Relaxed structures: amorphous Al64La21Hf15 oxide

A learned potential made each cell by melting and quenching, and DFT then relaxed it at 0 K.

A cell of the glass, with its volume free (Al26Hf6La8O63), relaxed in r2SCAN+rVV10:
103
Lattice="10.8696 0 0 0 10.8696 0 0 0 10.8696" pbc="T T T"
Al 5.726 0.419 0.329
Al 10.63 7.846 0.293
Hf 3.377 2.13 0.379
O 1.327 6.895 0.44
O 6.31 9.681 0.589
Al 1.893 5.12 0.692
O 9.052 10.094 0.932
O 2.249 0.504 0.988
O 9.802 4.557 0.954
O 10.232 1.521 1.166
O 3.24 8.243 1.165
Hf 0.423 10.625 1.198
O 9.187 7.307 1.272
Al 8.528 0.886 1.458
O 2.557 3.608 1.464
O 7.222 5.142 1.482
O 5.719 7.242 1.45
O 4.869 1.233 1.64
O 0.448 8.718 1.839
Al 8.814 5.738 1.871
O 8.15 2.586 1.956
Al 9.878 3.074 1.977
Al 1.766 7.568 2.091
O 1.762 5.746 2.517
Al 5.842 5.682 2.485
O 5.039 4.024 2.629
Al 4.337 7.872 2.566
La 7.498 8.666 2.721
O 8.001 0.212 3.131
O 0.741 0.179 3.193
O 5.218 9.26 3.202
La 3.337 10.712 3.168
O 4.29 6.244 3.268
Hf 3.22 4.439 3.392
La 6.326 2.269 3.491
O 10.706 3.137 3.524
O 2.692 8.254 3.498
O 9.187 5.419 3.572
O 6.866 6.579 3.751
O 2.519 2.453 3.966
Hf 0.65 1.581 4.518
Al 7.776 5.397 4.627
O 4.675 0.995 4.773
O 6.885 3.939 4.824
O 0.439 7.583 4.841
Al 8.495 10.837 4.816
Al 2.175 7.434 4.94
La 10.777 5.095 5.212
O 2.321 5.677 5.23
O 8.832 9.132 5.165
O 9.833 0.906 5.408
O 2.182 0.475 5.546
O 3.96 3.83 5.46
Al 3.335 2.075 5.628
O 7.177 0.668 5.793
Al 10.31 8.504 5.921
O 2.778 8.524 6.174
Al 5.488 0.41 6.255
O 8.299 5.5 6.345
O 1.838 2.911 6.556
Al 2.613 4.571 6.657
Al 1.968 10.042 6.682
O 10.034 3.403 6.76
La 5.735 4.614 6.866
O 0.278 9.678 7.033
O 4.403 1.588 7.144
O 5.497 7.036 7.059
O 10.195 7.297 7.199
O 5.419 9.83 7.191
O 1.054 5.167 7.55
La 8.764 1.397 7.55
Al 8.81 4.289 7.717
Hf 4.201 8.366 7.712
O 7.381 3.214 7.901
La 7.829 7.366 7.946
O 3.664 4.664 8.039
O 2.847 10.282 8.14
Al 0.68 6.766 8.296
O 0.132 1.072 8.475
Hf 0.812 3.018 8.48
Al 3.595 0.922 8.579
O 2.239 7.52 8.717
Al 10.703 10.216 8.729
O 8.894 10.159 8.829
O 8.573 5.396 9.087
O 9.763 3.357 9.215
O 5.968 5.428 9.297
O 2.491 2.12 9.353
Al 4.36 4.855 9.636
O 10.468 6.74 9.713
O 4.523 8.091 9.713
O 4.586 0.682 9.966
O 7.442 8.228 9.965
Al 10.129 4.971 10.07
O 0.989 4.366 10.168
O 0.275 9.431 10.239
La 7.154 3.759 10.447
Al 2.923 7.456 10.408
Al 7.987 9.911 10.381
O 4.809 3.356 10.457
O 7.41 0.932 10.802
O 3.4 5.75 10.758
Al 5.89 8.06 10.787

A cell of the glass, with its volume free (Al24Hf6La8O60), relaxed in r2SCAN+rVV10:
98
Lattice="10.681 0 0 0 10.681 0 0 0 10.681" pbc="T T T"
O 9.285 8.257 0.024
O 6.57 8.18 0.235
O 0.755 4.989 0.334
O 0.514 2.128 0.414
Al 2.257 6.117 0.36
O 3.834 7.354 0.36
Al 4.927 4.589 0.493
Hf 4.488 1.259 0.647
O 5.514 2.96 0.667
Al 3.388 9.146 0.697
Al 6.431 9.807 0.841
O 2.633 0.43 0.928
La 8.838 1.661 0.948
Al 8.008 7.466 0.995
Hf 0.328 8.853 0.952
O 8.657 5.877 1.053
Al 0.718 3.564 1.361
O 4.825 9.877 1.583
O 7.824 10.317 1.721
O 2.144 8.831 1.907
O 2.241 6.046 2.142
O 4.639 4.625 2.229
O 10.321 10.581 2.191
O 2.092 3.215 2.442
O 9.954 3.452 2.429
O 7.395 2.666 2.563
O 10.27 8.122 2.643
O 4.77 1.593 2.681
Al 5.711 3.149 2.695
O 7.834 7.9 2.709
Al 2.996 4.64 2.926
Al 8.993 9.453 2.876
La 1.62 0.816 3.102
La 9.769 5.943 3.175
Al 5.139 0.2 3.734
Al 8.625 3.268 3.726
La 2.885 7.617 3.817
O 7.834 4.916 3.918
O 5.351 7.061 3.956
Al 6.78 8.073 4.105
O 6.471 9.767 4.084
O 3.552 10.291 4.113
O 5.47 3.732 4.4
O 2.779 5.252 4.534
O 8.708 1.693 4.669
O 8.957 9.479 4.66
Hf 6.199 5.516 5.033
O 1.329 9.804 5
O 9.839 3.933 5.101
O 0.55 7.085 5.129
O 5.752 1.034 5.182
O 7.471 7.2 5.541
Hf 7.551 0.189 5.647
O 1.092 1.984 5.629
Al 2.912 10.037 5.747
Al 10.025 1.963 5.858
Hf 10.517 8.789 5.852
La 1.415 5.142 6.341
O 3.765 8.611 6.277
La 5.078 2.82 6.428
O 4.812 5.745 6.491
O 9.691 0.278 6.609
Al 8.951 4.359 6.61
O 7.169 4.457 6.705
O 3.326 0.709 6.808
O 6.953 9.395 6.971
Al 1.936 1.761 7.156
Al 4.13 7.147 7.22
Al 7.707 7.781 7.239
O 9.367 2.768 7.283
O 6.899 1.419 7.372
O 10.059 5.443 7.397
O 2.652 3.353 7.552
O 9.332 8.467 7.58
O 1.054 9.151 7.616
O 2.551 6.792 7.934
La 5.139 10.213 8.128
Al 8.124 2.196 8.39
O 7.542 6.462 8.398
O 0.972 1.152 8.454
O 5.156 7.828 8.476
Hf 10.115 10.298 8.495
O 5.186 3.8 8.579
Al 6.694 4.85 8.652
Al 2.037 8.278 8.799
Al 3.522 3.573 9.072
O 7.925 3.702 9.293
O 8.776 0.869 9.361
La 9.706 5.972 9.63
O 3.179 9.447 9.585
O 3.261 1.967 9.786
Al 5.333 7.225 10.098
Al 1.605 1.063 10.177
O 1.253 7.468 10.237
O 0.522 10.252 10.225
O 5.925 0.285 10.267
O 5.967 5.614 10.251
O 3.329 4.771 10.361

A cell of the glass, with its volume free (Al25Hf5La9O61), relaxed in r2SCAN+rVV10:
100
Lattice="10.7479 0 0 0 10.7479 0 0 0 10.7479" pbc="T T T"
O 10.013 8.188 0.136
La 4.094 9.182 0.438
O 5.653 0.536 0.482
La 4.031 2.743 0.626
O 10.455 3.314 0.832
Al 7.731 5.176 0.843
O 8.287 9.728 1.089
O 1.565 9.993 1.14
O 6.072 4.387 1.223
Al 2.572 6.023 1.156
O 9.481 5.83 1.284
Al 7.097 0.206 1.448
Al 0.042 7.029 1.366
Hf 10.33 10.064 1.486
O 3.408 7.412 1.73
O 7.934 1.731 1.8
O 2.217 1.87 1.91
Al 0.554 2.375 2.015
O 1.169 5.717 2.302
Al 2.169 0.197 2.52
O 3.611 4.838 2.64
O 3.775 10.208 2.649
O 10.563 0.912 2.665
Al 10.071 4.878 2.688
O 10.651 8.272 2.656
O 8.221 4.47 2.816
Al 5.414 4.721 2.78
O 6.43 10.232 2.921
O 5.076 2.12 2.967
O 6.144 6.247 3.197
Al 5.017 0.421 3.376
O 0.475 3.608 3.352
Hf 7.603 2.626 3.628
Al 2.086 4.588 3.64
La 4.149 7.409 3.843
Al 7.784 6.13 3.909
O 8.121 7.885 3.899
O 9.749 6.01 4.076
O 1.782 0.305 4.23
Al 9.901 7.932 4.246
O 5.955 3.811 4.363
O 2.717 3.163 4.631
Hf 7.462 9.672 4.679
O 7.242 1.035 4.816
Al 4.425 2.605 4.755
O 9.54 9.665 4.896
O 4.408 0.759 5.007
O 9.042 2.923 5.087
O 2.291 5.642 5.09
O 2.759 8.72 5.088
O 5.794 8.725 5.235
La 0.546 1.899 5.277
Al 2.981 10.436 5.317
O 7.524 5.596 5.573
O 4.928 6.174 6.015
O 10.462 7.609 5.974
Al 5.992 4.698 6.092
O 4.475 3.577 6.322
Al 2.785 4.301 6.315
La 9.604 5.194 6.441
Al 5.412 7.716 6.623
O 1.103 3.716 6.765
La 2.047 7.391 6.811
O 7.821 9.898 6.751
O 2.695 0.176 6.972
La 8.155 1.631 7.026
Hf 9.817 9.301 7.023
O 10.367 0.453 7.073
O 7.087 3.775 7.345
O 4.075 8.553 7.408
O 2.878 5.332 7.914
O 6.609 7.653 7.866
Al 4.014 10.214 7.919
O 5.737 10.688 8.119
Al 7.056 9.349 8.304
O 10.557 6.198 8.42
O 0.705 8.808 8.354
O 9.938 2.704 8.735
O 8.754 8.931 8.83
Al 6.566 3.888 9.043
O 5.662 5.365 9.047
La 1.238 0.565 9.071
La 0.981 4.232 9.327
Al 3.941 5.648 9.275
O 7.708 1.133 9.396
O 5.414 2.612 9.417
Al 6.106 7.102 9.531
Al 0.174 7.546 9.486
O 3.427 10.534 9.518
Al 5.972 0.974 9.553
O 2.228 2.439 9.803
O 4.337 7.266 9.818
O 6.492 8.922 10.009
O 7.923 4.001 10.211
Hf 9.075 2.257 10.448
Al 8.216 8.453 10.563
O 10.217 0.581 10.663
O 3.143 4.896 10.662
O 1.267 6.775 10.743
O 7.435 6.765 10.718

A cell of the glass, with its volume free (Al26Hf6La8O63), relaxed in r2SCAN+rVV10:
103
Lattice="10.782 0 0 0 10.782 0 0 0 10.782" pbc="T T T"
O 4.355 10.73 0.074
O 5.906 5.057 0.231
Hf 1.065 5.273 0.234
Al 5.11 8.997 0.163
O 6.865 9.663 0.383
O 1.17 3.225 0.479
O 3.151 5.74 0.463
O 0.667 7.279 0.571
Al 4.334 4.267 0.735
O 3.185 8.634 0.671
La 10.473 1.194 0.996
Al 2.708 10.385 0.983
O 8.542 3.096 1.12
O 5.928 1.798 1.32
Al 8.891 4.771 1.297
O 7.966 6.308 1.256
O 5.267 7.606 1.433
O 9.26 8.813 1.402
Al 3.536 7.095 1.604
Al 6.198 6.08 1.772
Al 0.186 8.434 1.834
O 3.493 3.104 1.899
Al 7.491 2.138 2.087
O 1.146 9.863 2.127
Al 7.616 9.879 2.063
Al 1.784 3.274 2.198
O 8.452 0.655 2.303
O 1.064 4.946 2.252
O 4.909 4.979 2.375
O 3.319 0.268 2.527
Al 4.929 0.967 2.66
O 5.997 10.369 2.865
O 0.92 1.988 2.996
O 9.201 4.994 3.025
Hf 8.623 7.132 3.125
O 2.889 6.903 3.205
O 10.663 7.602 3.33
Al 4.185 3.778 3.498
O 6.724 6.563 3.452
O 7.969 8.99 3.592
Al 1.787 5.636 3.685
O 7.545 2.779 3.769
O 5.077 2.229 3.903
Hf 1.953 10.401 4.042
O 2.436 3.938 4.067
La 5.693 8.432 4.335
Al 8.803 3.956 4.364
O 3.55 9.417 4.816
O 0.296 0.395 5.029
La 8.712 0.535 4.971
Al 6.269 3.291 5.013
O 4.924 4.451 5.012
Hf 1.097 2.401 5.068
O 9.931 2.858 5.059
O 0.759 5.819 5.056
O 9.037 6.805 5.116
Al 10.738 7.439 5.149
O 2.708 1.154 5.168
O 1.261 8.71 5.282
O 7.617 4.514 5.581
O 6.68 10.062 5.998
Al 2.934 8.188 6.103
O 9.345 9.487 6.306
Al 8.249 5.946 6.448
O 5.962 2.42 6.537
O 4.684 8.029 6.529
La 4.413 0.25 6.586
O 1.544 3.601 6.734
O 2.597 6.56 6.897
O 7.181 7.334 6.921
Al 7.774 9.048 6.928
La 3.95 4.157 7.003
O 0.016 7.413 7.006
Hf 0.784 5.506 7.1
Hf 0.42 9.564 7.201
O 8.371 1.353 7.321
O 9.541 5.109 7.414
O 2.501 9.375 7.44
O 3.619 1.912 7.801
O 0.338 0.701 7.872
Al 6.963 2.159 7.934
Al 5.578 7.364 7.864
O 5.321 5.645 8.23
Al 9.645 1.379 8.497
O 7.781 9.236 8.654
O 7.375 3.581 8.867
Al 9.067 4.398 9.013
O 1.449 5.428 9.038
La 1.837 2.213 9.104
O 10.126 2.951 9.058
O 0.298 8.868 9.072
O 6.282 1.025 9.195
O 7.941 5.963 9.183
La 2.399 7.812 9.25
O 5.018 8.237 9.323
Al 6.482 5.044 9.394
Al 7.47 10.551 9.732
O 9.013 0.553 9.957
La 9.198 7.727 10.011
O 4.284 3.051 10.164
Al 5.112 1.531 10.495
O 9.844 5.106 10.608
O 1.642 0.503 10.701

A cell of the glass, with its volume free (Al24Hf6La8O60), relaxed in r2SCAN+rVV10:
98
Lattice="10.619 0 0 0 10.619 0 0 0 10.619" pbc="T T T"
O 10.248 2.962 0.152
Al 3.188 1.776 0.332
O 7.752 1.848 0.439
O 6.796 6.481 0.431
O 4.266 8.257 0.403
O 8.835 4.878 0.724
O 5.255 1.577 0.931
Al 6.024 4.902 0.855
O 9.412 7.293 0.935
O 1.656 7.549 1.037
Hf 4.88 10.107 1.015
La 0.207 9.438 1.204
O 4.352 5.051 1.392
O 2.861 0.328 1.53
O 2.647 2.802 1.729
Hf 10.275 3.906 1.885
Al 8.216 6.28 1.92
Al 6.881 1.565 1.982
O 1.227 5.188 2.024
Al 2.888 4.496 2.265
O 6.85 5.003 2.408
O 6.862 10.459 2.359
O 0.247 0.725 2.557
Al 1.866 1.436 2.644
Al 1.502 6.948 2.709
La 5.259 7.07 2.726
O 8.738 2.659 2.854
O 4.545 9.338 2.861
O 7.507 7.551 2.981
O 9.695 9.156 3.223
O 6.207 2.571 3.257
O 9.111 5.145 3.339
O 3.058 6.425 3.333
O 0.663 2.899 3.416
O 1.628 8.758 3.371
Al 7.508 3.827 3.568
Al 9.825 1.523 3.778
Al 3.093 9.624 3.79
Hf 7.867 9.372 3.858
O 2.83 4.036 4.103
O 2.618 0.733 4.209
O 0.378 6.852 4.169
Al 0.105 8.589 4.542
O 8.457 0.617 4.567
O 5.155 5.545 4.673
Al 3.426 5.556 4.803
Al 9.861 5.711 4.84
La 4.599 2.412 4.954
Al 1.241 3.384 5.028
O 7.254 3.861 5.342
O 3.823 8.978 5.287
O 10.571 1.809 5.444
O 6.723 8.595 5.446
O 9.176 8.414 5.629
O 0.223 4.578 5.787
O 0.994 9.421 5.909
Al 5.348 9.466 6.006
Al 6.057 4.984 6.099
O 5.524 0.601 6.234
Hf 1.528 0.795 6.192
O 2.376 2.654 6.188
O 2.765 5.93 6.332
O 8.944 5.964 6.312
Al 7.827 7.379 6.521
La 7.935 1.721 6.594
O 4.921 3.816 6.799
O 6.357 6.426 7.017
La 2.722 8.008 7.125
O 3.087 0.335 7.461
Al 10.145 4.986 7.53
O 4.97 9.162 7.72
O 8.113 10.378 7.708
La 10.035 9.107 7.861
O 0.606 0.683 8.011
Al 4.8 0.314 8.108
La 2.944 4.312 8.135
O 0.64 3.692 8.252
O 8.156 7.65 8.413
O 0.05 6.527 8.49
O 6.125 1.391 8.694
O 8.95 2.062 8.825
O 8.804 4.665 8.776
Al 2.196 0.155 9.036
O 3.341 6.681 9.047
Al 0.177 2.217 9.178
La 5.815 7.543 9.22
O 1.841 9.041 9.317
Hf 7.867 0.3 9.647
O 3.905 0.255 9.784
O 3.93 2.958 9.777
Hf 9.102 6.419 9.772
O 1.639 1.5 10.034
Al 5.589 2.444 9.996
O 9.527 9.949 10.015
Al 8.486 3.391 10.112
O 6.576 3.871 10.179
Al 2.718 7.758 10.322
O 6.419 9.685 10.304
